Relaxed structures: Fm-3m Au(110) on R-3m NaHF2(01-12)

4 cells of Au(110) on 3 of NaHF2(01-12), with [1-10] along [20-2-1]; the film is strained by +4.6% and +0.1% in the plane and −2.5% along its normal. The learned potential PET-MAD placed the film on the substrate, for up to three pairs of terminations. DFT then relaxed up to 6 Å on each side of the interface, with the rest of the substrate held and the rest of the film rigid, and the same atoms of each slab alone.

The interface (Au32F42H21Na21), relaxed in r2SCAN+rVV10:
116
Lattice="3.3591 4.9676 0 -6.7182 4.9676 0 0 0 43.2" pbc="T T F"
F -1.681 1.583 7.019
F -5.04 6.551 7.019
F -1.681 6.551 7.019
H -5.04 5.526 7.377
H -1.681 5.526 7.377
H 1.678 5.526 7.377
Na -3.361 2.957 7.457
Na -0.001 2.957 7.457
Na -3.361 7.924 7.457
F -5.039 4.415 7.792
F -1.68 4.415 7.792
F 1.679 4.415 7.792
F -3.36 2.78 9.702
F -0.001 2.78 9.702
F -3.36 7.748 9.702
H -0.001 1.742 10.142
Na -5.041 4.23 10.097
Na -1.682 4.23 10.097
Na 1.677 4.23 10.097
H -3.36 6.709 10.142
H -0.001 6.709 10.142
F -0.001 0.694 10.572
F -3.361 5.662 10.572
F -0.002 5.662 10.572
F -5.039 3.954 12.381
F -1.68 3.954 12.381
F 1.679 3.954 12.381
Na 0 0.425 12.825
H -1.68 2.909 12.825
H 1.68 2.909 12.825
Na -3.359 5.392 12.825
Na 0 5.392 12.825
H -1.68 7.876 12.825
F -1.68 1.863 13.268
F -5.039 6.83 13.268
F -1.68 6.83 13.268
F 0 0.122 15.059
F -3.359 5.09 15.059
F 0 5.09 15.059
Na -1.68 1.56 15.503
H -3.359 4.044 15.503
H 0 4.044 15.503
Na -5.039 6.528 15.503
Na -1.68 6.528 15.503
H -3.359 9.012 15.503
F -3.359 2.998 15.946
F 0 2.998 15.946
F -3.359 7.966 15.946
F -1.68 1.258 17.738
F -5.039 6.226 17.738
F -1.68 6.226 17.738
Na -3.359 2.696 18.181
Na 0 2.696 18.181
H -5.039 5.18 18.181
H -1.68 5.18 18.181
H 1.68 5.18 18.181
Na -3.359 7.664 18.181
F -5.039 4.134 18.625
F -1.68 4.134 18.625
F 1.68 4.134 18.625
F 0.01 2.431 20.444
F -3.357 7.42 20.44
F 0.004 7.412 20.441
H 0.006 1.388 20.905
Na -5.034 3.891 20.884
Na -1.663 3.873 20.903
Na 1.677 3.88 20.931
H -3.353 6.372 20.865
H 0.005 6.367 20.895
F -3.345 5.321 21.292
F 0.002 5.334 21.35
F 0.005 0.354 21.351
F -1.66 3.685 23.186
F 1.67 3.672 23.222
F -1.649 8.626 23.16
Na -3.345 5.117 23.538
Na 0.009 0.086 23.628
H 1.667 2.536 23.613
H -1.641 2.614 23.599
Na 0.021 5.13 23.623
H -1.661 7.575 23.567
F -5.043 6.474 23.927
F -1.622 1.558 23.968
F -1.682 6.508 23.952
Au -0.568 1.73 26.472
Au -3.92 4.159 26.502
Au 1.114 4.15 26.495
Au -2.254 6.686 26.479
Au -3.089 9.175 27.641
Au -1.407 4.204 27.654
Au -4.765 6.653 27.66
Au 0.279 6.654 27.666
Au -0.562 1.723 29.217
Au -3.923 4.205 29.247
Au 1.115 4.211 29.242
Au -2.249 6.693 29.213
Au -1.404 4.21 30.568
Au -4.765 6.698 30.568
Au 0.272 6.696 30.568
Au -3.085 9.177 30.564
Au -0.566 1.73 32.025
Au -3.926 4.214 32.025
Au 1.113 4.214 32.025
Au -2.246 6.698 32.025
Au -1.407 4.213 33.384
Au -4.766 6.696 33.384
Au 0.273 6.696 33.384
Au -3.086 9.18 33.384
Au -0.566 1.721 34.97
Au -3.925 4.205 34.97
Au 1.113 4.205 34.97
Au -2.246 6.689 34.97
Au -1.405 4.204 36.144
Au -4.764 6.688 36.144
Au 0.275 6.688 36.144
Au -3.084 9.172 36.144

The strained slab of Fm-3m Au(110) alone (Au32), relaxed in r2SCAN+rVV10:
32
Lattice="3.3591 4.9676 0 -6.7182 4.9676 0 0 0 23.04" pbc="T T F"
Au -0.569 1.727 6.672
Au -3.928 4.211 6.672
Au 1.111 4.211 6.672
Au -2.248 6.694 6.672
Au -1.41 4.21 7.85
Au -4.769 6.694 7.85
Au 0.27 6.694 7.85
Au -3.089 9.178 7.85
Au -0.572 1.728 9.434
Au -3.931 4.212 9.434
Au 1.108 4.212 9.434
Au -2.251 6.696 9.434
Au -1.411 4.213 10.785
Au -4.77 6.697 10.785
Au 0.268 6.697 10.785
Au -3.091 9.18 10.785
Au -0.572 1.729 12.248
Au -3.931 4.213 12.248
Au 1.107 4.213 12.248
Au -2.252 6.697 12.248
Au -1.413 4.211 13.607
Au -4.772 6.695 13.607
Au 0.267 6.695 13.607
Au -3.092 9.179 13.607
Au -0.572 1.72 15.194
Au -3.931 4.204 15.194
Au 1.108 4.204 15.194
Au -2.251 6.688 15.194
Au -1.411 4.203 16.367
Au -4.77 6.687 16.367
Au 0.269 6.687 16.367
Au -3.09 9.17 16.367
